Relaxed structures from a DFT study of Sb on Si's site next to interstitial H in Si (Fd-3m)

They can include metastable forms, forms that only their symmetry keeps from distorting, and reference structures, such as a clean host or a free molecule. Many lattices were held, and may come from another functional. Learned potentials proposed many of the starting structures, and made any amorphous part.

A supercell with the defect (1 H, 1 Sb and 63 Si atoms), relaxed in r2SCAN:
65
Lattice="10.8884 0 0 0 0 10.8885 0 -10.8885 0" pbc="T T T"
Si 6.062 -10.139 0.612
Si 8.916 -2.105 0.612
Si 0.685 -10.209 0.68
Si 3.388 -7.475 0.679
Si 8.846 -7.481 0.68
Si 0.692 -4.779 0.678
Si 6.13 -4.774 0.665
Si 3.392 -2.036 0.665
Si 4.747 -8.823 2.036
Si 10.218 -8.836 2.029
Si 2.021 -6.145 2.043
Si 7.485 -6.124 2.042
Si 4.698 -3.468 1.98
Si 10.233 -3.42 2.036
Si 2.042 -0.681 2.041
Sb 7.342 -0.826 2.187
Si 3.392 -10.192 3.397
Si 0.671 -7.496 3.41
Si 6.124 -7.488 3.403
Si 3.37 -4.796 3.391
Si 8.863 -4.775 3.397
Si 0.678 -2.042 3.403
Si 8.916 -10.139 3.467
Si 5.708 -2.458 3.821
H 4.809 -3.358 4.72
Si 2.04 -8.841 4.764
Si 7.49 -8.823 4.781
Si 4.77 -6.122 4.759
Si 10.214 -6.128 4.765
Si 7.549 -3.47 4.83
Si 2.044 -3.396 4.759
Si 10.232 -0.676 4.781
Si 4.697 -0.619 4.83
Si 0.69 -10.206 6.139
Si 6.128 -10.193 6.136
Si 3.407 -7.483 6.119
Si 8.848 -7.476 6.14
Si 0.683 -4.759 6.119
Si 8.862 -2.038 6.136
Si 6.14 -4.798 6.159
Si 3.368 -2.026 6.159
Si 4.762 -8.84 7.487
Si 10.212 -8.843 7.483
Si 2.047 -6.119 7.479
Si 7.487 -6.146 7.509
Si 4.769 -3.397 7.483
Si 10.215 -3.404 7.487
Si 2.02 -0.679 7.509
Si 7.485 -0.681 7.485
Si 3.388 -10.203 8.838
Si 8.846 -10.209 8.841
Si 0.683 -7.483 8.843
Si 3.407 -4.759 8.844
Si 8.852 -4.778 8.838
Si 6.124 -2.043 8.849
Si 6.117 -7.495 8.857
Si 0.672 -2.049 8.857
Si 2.043 -8.842 10.204
Si 7.497 -8.837 10.197
Si 4.763 -6.126 10.202
Si 10.213 -6.123 10.204
Si 2.041 -3.404 10.202
Si 7.492 -3.42 10.184
Si 4.747 -0.674 10.184
Si 10.218 -0.669 10.196

A supercell with the defect (1 H, 1 Sb and 63 Si atoms), relaxed in HSE06:
65
Lattice="10.8884 0 0 0 0 10.8885 0 -10.8885 0" pbc="T T T"
Si 6.066 -10.142 0.615
Si 8.912 -2.1 0.615
Si 0.685 -10.208 0.68
Si 3.388 -7.475 0.678
Si 8.847 -7.481 0.68
Si 0.692 -4.778 0.678
Si 6.131 -4.774 0.665
Si 3.392 -2.035 0.666
Si 4.748 -8.823 2.035
Si 10.218 -8.836 2.028
Si 2.022 -6.145 2.044
Si 7.486 -6.125 2.041
Si 4.7 -3.467 1.981
Si 10.232 -3.418 2.034
Si 2.041 -0.68 2.041
Sb 7.339 -0.827 2.188
Si 3.392 -10.192 3.396
Si 0.671 -7.496 3.409
Si 6.124 -7.488 3.403
Si 3.372 -4.794 3.391
Si 8.863 -4.775 3.396
Si 0.678 -2.043 3.403
Si 8.913 -10.142 3.462
Si 5.694 -2.472 3.835
H 4.791 -3.375 4.737
Si 2.041 -8.84 4.764
Si 7.491 -8.823 4.78
Si 4.772 -6.12 4.758
Si 10.214 -6.126 4.764
Si 7.548 -3.468 4.828
Si 2.046 -3.395 4.757
Si 10.232 -0.675 4.78
Si 4.699 -0.619 4.828
Si 0.691 -10.206 6.139
Si 6.13 -10.193 6.135
Si 3.408 -7.482 6.118
Si 8.849 -7.476 6.139
Si 0.684 -4.758 6.118
Si 8.862 -2.036 6.136
Si 6.141 -4.796 6.158
Si 3.37 -2.026 6.157
Si 4.763 -8.839 7.486
Si 10.212 -8.842 7.482
Si 2.048 -6.118 7.478
Si 7.487 -6.145 7.509
Si 4.77 -3.396 7.481
Si 10.216 -3.403 7.486
Si 2.021 -0.68 7.508
Si 7.485 -0.681 7.485
Si 3.389 -10.203 8.837
Si 8.847 -10.208 8.841
Si 0.684 -7.483 8.843
Si 3.408 -4.758 8.843
Si 8.852 -4.777 8.838
Si 6.123 -2.043 8.85
Si 6.118 -7.495 8.857
Si 0.671 -2.049 8.857
Si 2.044 -8.841 10.203
Si 7.498 -8.836 10.197
Si 4.763 -6.125 10.201
Si 10.214 -6.122 10.204
Si 2.042 -3.403 10.202
Si 7.493 -3.418 10.184
Si 4.748 -0.673 10.184
Si 10.218 -0.668 10.196

A supercell with the defect (1 H, 1 Sb and 63 Si atoms), relaxed in PBEsol:
65
Lattice="10.8884 0 0 0 0 10.8885 0 -10.8885 0" pbc="T T T"
Si 6.067 -10.145 0.618
Si 8.91 -2.1 0.617
Si 0.687 -10.207 0.678
Si 3.388 -7.472 0.677
Si 8.848 -7.479 0.679
Si 0.694 -4.778 0.676
Si 6.134 -4.774 0.663
Si 3.392 -2.032 0.663
Si 4.749 -8.822 2.033
Si 10.215 -8.839 2.026
Si 2.021 -6.145 2.044
Si 7.486 -6.125 2.041
Si 4.698 -3.468 1.974
Si 10.233 -3.418 2.033
Si 2.041 -0.68 2.041
Sb 7.314 -0.853 2.212
Si 3.392 -10.19 3.394
Si 0.669 -7.498 3.409
Si 6.125 -7.489 3.403
Si 3.374 -4.792 3.392
Si 8.866 -4.775 3.394
Si 0.677 -2.041 3.403
Si 8.909 -10.146 3.46
Si 5.691 -2.475 3.837
Si 2.042 -8.84 4.764
Si 7.493 -8.823 4.779
Si 4.775 -6.117 4.755
Si 10.215 -6.126 4.764
Si 7.554 -3.469 4.83
Si 2.048 -3.392 4.755
H 4.769 -3.397 4.761
Si 10.232 -0.673 4.779
Si 4.697 -0.614 4.829
Si 0.692 -10.204 6.138
Si 6.132 -10.191 6.136
Si 3.41 -7.479 6.115
Si 8.85 -7.474 6.139
Si 0.687 -4.756 6.115
Si 8.865 -2.034 6.137
Si 6.14 -4.794 6.156
Si 3.372 -2.026 6.156
Si 4.763 -8.837 7.485
Si 10.213 -8.841 7.481
Si 2.05 -6.116 7.476
Si 7.487 -6.146 7.509
Si 4.774 -3.393 7.478
Si 10.218 -3.404 7.485
Si 2.02 -0.679 7.509
Si 7.485 -0.681 7.486
Si 3.389 -10.201 8.835
Si 8.848 -10.207 8.84
Si 0.685 -7.481 8.84
Si 3.411 -4.755 8.84
Si 8.854 -4.777 8.835
Si 6.118 -7.497 8.859
Si 0.669 -2.049 8.859
Si 6.124 -2.042 8.851
Si 2.045 -8.839 10.203
Si 7.501 -8.839 10.199
Si 4.764 -6.124 10.201
Si 10.215 -6.122 10.202
Si 2.043 -3.403 10.201
Si 7.495 -3.418 10.183
Si 4.748 -0.671 10.183
Si 10.216 -0.666 10.199

A supercell with the defect (1 H, 1 Sb and 63 Si atoms), relaxed in RPBE:
65
Lattice="10.8884 0 0 0 0 10.8885 0 -10.8885 0" pbc="T T T"
Si 6.065 -10.143 0.616
Si 8.913 -2.102 0.615
Si 0.687 -10.207 0.679
Si 3.388 -7.473 0.677
Si 8.848 -7.479 0.679
Si 0.694 -4.778 0.677
Si 6.133 -4.774 0.662
Si 3.392 -2.033 0.663
Si 4.748 -8.821 2.034
Si 10.217 -8.838 2.027
Si 2.021 -6.145 2.044
Si 7.486 -6.124 2.041
Si 4.698 -3.468 1.974
Si 10.234 -3.419 2.033
Si 2.042 -0.68 2.041
Sb 7.319 -0.848 2.21
Si 3.392 -10.19 3.394
Si 0.67 -7.497 3.409
Si 6.125 -7.488 3.403
Si 3.373 -4.794 3.391
Si 8.865 -4.774 3.394
Si 0.678 -2.042 3.402
Si 8.913 -10.142 3.464
Si 5.694 -2.473 3.834
H 4.782 -3.384 4.747
Si 2.041 -8.84 4.764
Si 7.492 -8.822 4.78
Si 4.773 -6.12 4.757
Si 10.215 -6.126 4.764
Si 7.553 -3.469 4.829
Si 2.046 -3.394 4.757
Si 10.233 -0.674 4.78
Si 4.697 -0.614 4.829
Si 0.692 -10.205 6.139
Si 6.132 -10.191 6.136
Si 3.409 -7.481 6.117
Si 8.85 -7.474 6.139
Si 0.685 -4.757 6.117
Si 8.864 -2.034 6.136
Si 6.14 -4.795 6.157
Si 3.371 -2.026 6.157
Si 4.763 -8.839 7.486
Si 10.213 -8.842 7.482
Si 2.049 -6.117 7.477
Si 7.487 -6.146 7.509
Si 4.771 -3.395 7.481
Si 10.216 -3.404 7.486
Si 2.02 -0.679 7.51
Si 7.485 -0.681 7.485
Si 3.389 -10.202 8.836
Si 8.848 -10.207 8.84
Si 0.685 -7.482 8.841
Si 3.409 -4.757 8.841
Si 8.853 -4.778 8.836
Si 6.124 -2.042 8.85
Si 6.118 -7.497 8.858
Si 0.67 -2.049 8.858
Si 2.044 -8.84 10.203
Si 7.5 -8.839 10.199
Si 4.763 -6.125 10.201
Si 10.215 -6.122 10.203
Si 2.042 -3.403 10.201
Si 7.494 -3.419 10.183
Si 4.748 -0.672 10.183
Si 10.217 -0.667 10.198
